Relaxed surfaces of ScNb3Mn4Be4 (Pmm2)

Miller indices refer to the conventional cell with roughly a = 4.8 Å, b = 4.8 Å, c = 6.8 Å. A slab's termination, or an adsorbate's site, needn't be the most stable one. Unless it was free, the lattice is the bulk crystal's, which may come from another functional.

A (001) slab (8 Be, 8 Mn, 6 Nb and 2 Sc atoms), relaxed in r2SCAN with the first 9 atoms held:
24
Lattice="4.8079 0 0 0 4.9238 0 0 0 27.462" pbc="T T F"
Mn 1.209 0 11.605
Mn 3.599 0 11.605
Nb 0 2.462 12.409
Be 2.404 1.282 13.267
Be 2.404 3.642 13.267
Sc 0 0 14.195
Mn 1.206 2.462 15.012
Mn 3.602 2.462 15.012
Nb 2.404 0 15.898
Sc 0 0 7.378
Mn 1.212 2.462 8.255
Mn 3.597 2.462 8.255
Nb 2.403 0 9.143
Be 0 1.207 9.952
Be 0 3.717 9.952
Nb 2.404 2.462 10.816
Be 0 1.267 16.744
Be 0 3.657 16.744
Nb 2.404 2.462 17.586
Mn 1.175 0 18.365
Mn 3.633 0 18.365
Nb 0 2.462 19.148
Be 2.404 1.305 19.802
Be 2.404 3.618 19.802

A (001) slab (16 Be, 16 Mn, 12 Nb and 4 Sc atoms), relaxed in r2SCAN with the first 14 atoms held:
48
Lattice="4.9238 0 0 0 9.6158 0 0 0 28.3907" pbc="T T F"
Nb 2.462 0 12.409
Nb 2.462 4.808 12.409
Be 1.282 2.404 13.267
Be 3.642 2.404 13.267
Be 1.282 7.212 13.267
Be 3.642 7.212 13.267
Sc 0 0 14.195
Sc 0 4.808 14.195
Mn 2.462 1.206 15.012
Mn 2.462 3.602 15.012
Mn 2.462 6.014 15.012
Mn 2.462 8.409 15.012
Nb 0 2.404 15.898
Nb 0 7.212 15.898
Sc 0 0.008 7.369
Mn 2.462 3.605 8.22
Mn 2.462 6.011 8.226
Mn 2.462 1.203 8.292
Mn 2.462 8.418 8.29
Nb 0 2.335 9.154
Nb 0 7.288 9.151
Be 1.222 0.003 9.972
Be 3.702 0.003 9.972
Be 1.213 4.808 9.994
Be 3.711 4.808 9.994
Nb 2.462 2.423 10.797
Nb 2.462 7.195 10.797
Mn 0 1.226 11.594
Mn 0 3.622 11.648
Mn 0 5.997 11.647
Mn 0 8.392 11.592
Be 1.243 4.808 16.725
Be 3.681 4.808 16.725
Be 1.262 0 16.768
Be 3.662 0 16.768
Nb 2.462 2.326 17.538
Nb 2.462 7.289 17.538
Mn 0 1.202 18.407
Mn 0 3.62 18.373
Mn 0 5.994 18.373
Mn 0 8.412 18.406
Nb 2.462 4.807 19.093
Nb 2.462 0 19.178
Be 1.372 2.518 19.842
Be 3.552 2.518 19.842
Be 1.372 7.097 19.842
Be 3.552 7.097 19.842
Sc 0 4.807 20.835

A (011) slab (12 Be, 12 Mn, 9 Nb and 3 Sc atoms, net moment 3.9 μB), relaxed in r2SCAN with the first 12 atoms held:
36
Lattice="4.8079 0 0 0 8.3513 0 0 0 25.3589" pbc="T T F"
Sc 0 3.434 11.427
Nb 2.404 7.609 11.427
Be 2.404 1.928 11.915
Be 0 6.218 11.908
Nb 0 0.539 12.362
Nb 2.404 4.809 12.431
Be 2.404 0.536 13.821
Mn 1.206 2.642 13.897
Mn 3.602 2.642 13.897
Be 0 4.74 13.932
Mn 1.209 6.79 13.877
Mn 3.599 6.79 13.877
Sc 4.765 6.23 7.355
Nb 2.361 2.029 7.632
Be 4.743 0.657 7.997
Be 2.416 4.669 7.994
Nb 0.062 3.378 8.442
Nb 2.293 7.681 8.501
Mn 1.168 5.546 9.839
Mn 1.189 1.34 9.919
Be 2.409 3.423 9.863
Mn 3.583 5.524 9.94
Be 4.756 7.634 9.902
Mn 3.605 1.361 9.954
Sc 4.805 0.542 15.374
Nb 2.401 4.698 15.404
Be 2.402 7.42 15.843
Be 4.805 3.354 15.867
Nb 4.806 6.025 16.358
Nb 2.399 1.911 16.473
Be 2.4 6.055 17.538
Be 4.803 1.899 17.638
Mn 1.203 3.972 17.876
Mn 3.603 3.976 17.874
Mn 1.196 8.136 17.858
Mn 3.614 8.131 17.861

A (010) slab (12 Be, 12 Mn, 9 Nb and 3 Sc atoms, net moment 1.2 μB), relaxed in r2SCAN with the first 12 atoms held:
36
Lattice="4.8079 0 0 0 6.7454 0 0 0 28.4186" pbc="T T F"
Be 0 0.038 12.374
Be 2.404 3.323 12.403
Nb 2.404 0.878 13.583
Nb 0 2.465 13.583
Mn 1.206 5.068 13.583
Mn 3.602 5.068 13.583
Be 0 0.038 14.792
Be 2.404 3.323 14.763
Mn 1.209 1.661 16.045
Mn 3.599 1.661 16.045
Sc 0 4.251 16.045
Nb 2.404 5.954 16.045
Be 0.001 0.209 7.727
Be 2.405 3.143 7.742
Mn 1.201 5.054 8.615
Mn 3.608 5.055 8.615
Nb 2.404 0.859 8.694
Nb 0 2.481 8.696
Be 0.001 0.02 9.922
Be 2.404 3.34 9.911
Mn 1.209 1.655 11.136
Mn 3.599 1.655 11.137
Sc 0.001 4.249 11.124
Nb 2.405 5.925 11.098
Be 0.005 0.031 17.299
Be 2.395 3.335 17.306
Nb 2.416 0.873 18.488
Nb 0.013 2.511 18.531
Mn 1.191 5.048 18.522
Mn 3.623 5.027 18.481
Be 4.758 0.019 19.645
Be 2.389 3.355 19.661
Nb 2.29 6.024 20.673
Mn 1.149 1.673 20.962
Mn 3.564 1.671 20.951
Sc 4.756 4.306 21.048

A (101) slab (12 Be, 12 Mn, 9 Nb and 3 Sc atoms, net moment 1.2 μB), relaxed in r2SCAN with the first 12 atoms held:
36
Lattice="4.9238 0 0 0 8.2835 0 0 0 25.2269" pbc="T T F"
Mn 2.462 2.066 11.403
Be 1.282 4.183 11.365
Be 3.642 4.183 11.365
Mn 0 6.229 11.373
Be 1.253 8.252 11.416
Be 3.671 8.252 11.416
Nb 2.462 6.277 12.825
Nb 0 2.04 12.892
Mn 0 7.633 13.343
Mn 2.462 3.456 13.353
Nb 2.462 0.68 13.862
Sc 0 4.822 13.862
Mn 0 3.459 7.307
Mn 2.462 7.596 7.305
Be 1.195 1.416 7.689
Be 3.729 1.416 7.689
Be 1.278 5.576 7.762
Be 3.646 5.576 7.762
Nb 0 7.61 8.92
Nb 2.462 3.531 8.951
Mn 2.462 0.612 9.427
Mn 0 4.771 9.433
Sc 0 2.041 9.991
Nb 2.462 6.228 9.969
Be 1.255 2.744 15.308
Be 3.668 2.744 15.308
Be 1.258 6.956 15.305
Be 3.666 6.956 15.305
Mn 0 0.709 15.419
Mn 2.462 4.847 15.357
Nb 2.462 0.769 16.67
Nb 0 4.824 16.687
Mn 0 2.283 17.371
Mn 2.462 6.35 17.353
Nb 2.462 3.445 17.547
Sc 0 7.555 17.919

A (021) slab (20 Be, 20 Mn, 15 Nb and 5 Sc atoms, net moment 2.7 μB), relaxed in r2SCAN with the first 24 atoms held:
60
Lattice="4.8079 0 0 0 14.3612 0 0 0 26.6698" pbc="T T F"
Be 0 5.943 11.224
Be 0 13.138 11.183
Sc 0 10.33 11.492
Mn 1.206 3.917 11.772
Mn 3.602 3.917 11.772
Nb 2.404 11.929 12.075
Be 2.404 1.873 12.282
Be 2.404 9.018 12.377
Nb 2.404 6.318 12.648
Mn 1.209 14.233 12.916
Mn 3.599 14.233 12.916
Nb 0 7.808 13.192
Be 0 5.114 13.496
Be 0 12.279 13.537
Sc 0 2.305 13.804
Mn 1.206 10.253 14.084
Mn 3.602 10.253 14.084
Nb 2.404 3.905 14.388
Be 2.404 8.209 14.594
Be 2.404 0.994 14.69
Nb 2.404 12.654 14.961
Mn 1.209 6.209 15.229
Mn 3.599 6.209 15.229
Nb 0 14.144 15.504
Nb 2.325 13.043 7.839
Be 2.41 10.399 8.038
Mn 1.2 1.42 8.307
Mn 3.578 1.369 8.289
Nb 2.347 7.859 8.311
Nb 0.008 9.513 8.642
Sc 4.778 4.01 8.999
Be 4.758 6.773 9.011
Be 0 13.832 9.078
Mn 1.164 11.811 9.469
Mn 3.671 11.82 9.456
Nb 2.359 5.656 9.871
Be 2.397 2.653 10.075
Be 2.408 9.868 10.105
Nb 2.392 14.251 10.354
Mn 1.206 7.914 10.649
Mn 3.653 7.959 10.68
Nb 4.804 1.505 10.858
Be 4.806 4.269 15.775
Be 4.807 11.462 15.792
Sc 4.807 8.644 16.076
Mn 1.213 2.26 16.381
Mn 3.596 2.258 16.382
Be 2.403 0.202 16.771
Nb 2.402 10.245 16.773
Be 2.402 7.346 16.929
Nb 2.406 4.59 17.257
Mn 1.207 12.611 17.538
Mn 3.598 12.609 17.537
Nb 0.002 6.153 17.772
Be 0.001 3.655 17.875
Be 0 10.548 17.919
Sc 4.805 0.823 18.34
Mn 1.198 8.533 18.716
Mn 3.61 8.532 18.714
Be 2.405 6.429 18.924
